Relaxed structures: Fm-3m TaN(100) on F-43m GaSb(100)

4 cells of TaN(100) on 2 of GaSb(100), with [01-1] along [001]; the film is strained by −1.6% and −1.6% in the plane and +1.0% along its normal. The learned potential PET-MAD placed the film on the substrate, for up to three pairs of terminations. DFT then relaxed up to 6 Å on each side of the interface, with the rest of the substrate held and the rest of the film rigid, and the same atoms of each slab alone.

The interface (16 Ga, 24 N, 16 Sb and 24 Ta atoms), relaxed in r2SCAN+rVV10:
80
Lattice="4.3202 4.3202 0 -4.3202 4.3202 0 0 0 50.4" pbc="T T F"
Ga -4.312 4.32 7.231
Sb -1.821 4.32 7.347
Sb 1.836 4.323 7.351
Ga -2.161 2.16 8.957
Ga 2.159 2.159 8.954
Sb 0 2.151 10.528
Sb -0.001 6.491 10.528
Ga 0 0 12.047
Ga 0 4.32 12.047
Sb -2.16 4.32 13.574
Sb 2.16 4.32 13.574
Ga -2.16 2.16 15.102
Ga 2.16 2.16 15.102
Sb 0 2.16 16.629
Sb 0 6.48 16.629
Ga 0 0 18.157
Ga 0 4.32 18.157
Sb -2.16 4.32 19.684
Sb 2.16 4.32 19.684
Ga -2.16 2.16 21.211
Ga 2.16 2.16 21.211
Sb 0 2.16 22.739
Sb 0 6.48 22.739
Ga 0 0 24.266
Ga 0 4.32 24.266
Sb -2.146 4.319 25.765
Sb 2.141 4.317 25.808
Ga -2.155 2.2 27.332
Ga -2.154 6.435 27.333
Sb -0.022 1.933 28.851
Sb -0.023 6.726 28.851
Ga 0.943 4.329 29.342
N 0.001 0.003 31.625
N -2.182 2.194 31.627
N -2.182 6.453 31.626
N -0.065 4.323 31.68
Ta 2.104 4.324 31.744
Ta -0.021 2.094 31.796
Ta -0.022 6.553 31.796
Ta -2.171 4.323 31.943
Ta 2.157 2.271 33.866
Ta 0.141 4.323 33.878
Ta 4.229 4.323 33.872
Ta 2.158 6.374 33.867
N -2.148 4.323 34.056
N 0.001 2.171 34.187
N 0.001 6.475 34.186
N 2.19 4.322 34.47
N -2.154 2.176 36.196
N -4.286 4.324 36.197
N 0.007 4.323 36.194
N -2.154 6.47 36.196
Ta 0.005 2.17 36.493
Ta -2.141 4.323 36.525
Ta 2.188 4.323 36.537
Ta 0.006 6.478 36.493
Ta -2.156 2.16 38.497
Ta -4.316 4.32 38.497
Ta 0.004 4.32 38.497
Ta -2.156 6.48 38.497
N -0.001 2.159 38.753
N -2.161 4.32 38.753
N 2.159 4.32 38.753
N -0.001 6.48 38.753
N -2.123 2.177 40.743
N -4.283 4.337 40.743
N 0.037 4.337 40.743
N -2.123 6.497 40.743
Ta 0.038 2.176 41.008
Ta -2.122 4.336 41.008
Ta 2.198 4.336 41.008
Ta 0.038 6.496 41.008
Ta -2.143 2.16 42.943
Ta -4.303 4.321 42.943
Ta 0.017 4.321 42.943
Ta -2.143 6.481 42.943
N 0.017 2.162 43.318
N -2.143 4.322 43.318
N 2.177 4.322 43.318
N 0.017 6.482 43.318

The strained slab of Fm-3m TaN(100) alone (24 N and 24 Ta atoms), relaxed in r2SCAN+rVV10:
48
Lattice="4.3202 4.3202 0 -4.3202 4.3202 0 0 0 25.6" pbc="T T F"
N 2.087 2.184 6.93
N -0.073 4.344 6.93
N 4.247 4.344 6.926
N 2.087 6.504 6.927
Ta -0.074 2.181 7.332
Ta -2.234 4.344 7.332
Ta 2.088 4.346 7.332
Ta -0.072 6.503 7.332
Ta 2.087 2.187 9.254
Ta -0.073 4.344 9.254
Ta 4.247 4.344 9.253
Ta 2.086 6.507 9.253
N -0.073 2.183 9.517
N -2.233 4.348 9.518
N 2.088 4.348 9.517
N -0.073 6.503 9.518
N 2.091 2.188 11.486
N -0.069 4.344 11.486
N 4.251 4.344 11.485
N 2.091 6.508 11.485
Ta -0.069 2.186 11.832
Ta -2.229 4.347 11.832
Ta 2.091 4.347 11.832
Ta -0.069 6.506 11.832
Ta 2.073 2.183 13.794
Ta -0.087 4.343 13.794
Ta 4.233 4.343 13.794
Ta 2.073 6.503 13.794
N -0.093 2.182 14.051
N -2.253 4.343 14.051
N 2.067 4.343 14.051
N -0.093 6.503 14.051
N 2.105 2.2 16.041
N -0.055 4.36 16.041
N 4.265 4.36 16.041
N 2.105 6.52 16.041
Ta -0.054 2.199 16.305
Ta -2.214 4.359 16.305
Ta 2.106 4.359 16.305
Ta -0.054 6.519 16.305
Ta 2.085 2.183 18.24
Ta -0.075 4.343 18.24
Ta 4.245 4.343 18.24
Ta 2.085 6.504 18.24
N -0.074 2.184 18.615
N -2.235 4.345 18.615
N 2.086 4.345 18.615
N -0.074 6.505 18.615

The interface (16 Ga, 24 N, 16 Sb and 24 Ta atoms), relaxed in r2SCAN+rVV10:
80
Lattice="4.3202 4.3202 0 -4.3202 4.3202 0 0 0 51.2" pbc="T T F"
Sb 2.071 4.321 6.848
Ga 2.164 2.728 8.833
Ga 2.168 5.904 8.836
Sb 0.003 2.159 10.257
Sb 0.004 6.491 10.253
Ga -4.298 4.324 11.809
Ga -0.023 4.326 11.797
Sb -2.16 4.32 13.337
Sb 2.16 4.32 13.337
Ga -2.16 2.16 14.865
Ga 2.16 2.16 14.865
Sb 0 2.16 16.392
Sb 0 6.48 16.392
Ga 0 0 17.92
Ga 0 4.32 17.92
Sb -2.16 4.32 19.447
Sb 2.16 4.32 19.447
Ga -2.16 2.16 20.975
Ga 2.16 2.16 20.975
Sb 0 2.16 22.502
Sb 0 6.48 22.502
Ga 0 0 24.029
Ga 0 4.32 24.029
Sb -2.16 4.32 25.557
Sb 2.16 4.32 25.557
Ga 2.065 2.148 27.11
Ga -2.177 2.18 27.052
Sb -0.088 2.078 28.649
Sb 0.009 6.314 28.63
Ga 3.105 4.316 30.074
Ga 0.45 4.194 30.231
Sb -2.773 3.707 30.438
N 0.001 2.174 32.761
N 2.154 4.352 32.816
Ta -2.23 2.241 32.928
Ta 0.048 4.291 32.938
N -0.067 6.483 32.891
Ta -0.036 0.047 32.98
N -2.137 4.417 32.951
Ta 2.152 2.208 33.15
Ta -0.111 2.178 35.047
Ta -2.188 4.175 35.094
Ta 2.12 4.404 35.06
Ta 0.106 6.483 35.1
N 2.144 2.15 35.266
N 4.287 4.33 35.382
N -0.039 4.332 35.454
N 2.168 6.442 35.679
N 0.006 2.156 37.401
N -2.192 4.316 37.413
N 2.135 4.292 37.411
N -0.019 6.483 37.418
Ta 2.148 2.15 37.736
Ta -0.035 4.322 37.696
Ta 4.297 4.321 37.707
Ta 2.165 6.457 37.749
Ta -0.022 2.148 39.711
Ta -2.182 4.308 39.711
Ta 2.138 4.308 39.711
Ta -0.022 6.468 39.711
N 2.133 2.147 39.967
N -0.027 4.308 39.967
N 4.293 4.308 39.967
N 2.133 6.468 39.967
N 0.011 2.164 41.958
N -2.149 4.325 41.958
N 2.171 4.325 41.958
N 0.011 6.485 41.958
Ta -2.148 2.163 42.222
Ta -4.309 4.324 42.222
Ta 0.012 4.324 42.222
Ta -2.148 6.484 42.222
Ta -0.009 2.148 44.157
Ta -2.169 4.308 44.157
Ta 2.151 4.308 44.157
Ta -0.009 6.468 44.157
N -0.009 4.31 44.532
N -2.169 6.47 44.532
N 2.151 6.47 44.532
N -0.009 8.63 44.532
